Relaxed crystal structures

Ba2PdWO6 (I4/m), relaxed in r2SCAN:
{"group": "I4/m", "cell": {"a": 5.49, "c": 9.523}, "sites": [["Ba", "4d", 0, 0.5, 0.25], ["Pd", "2a", 0, 0, 0], ["W", "2b", 0, 0, 0.5], ["O", "4e", 0, 0, 0.2986], ["O", "8h", 0.2978, 0.2145, 0]]}
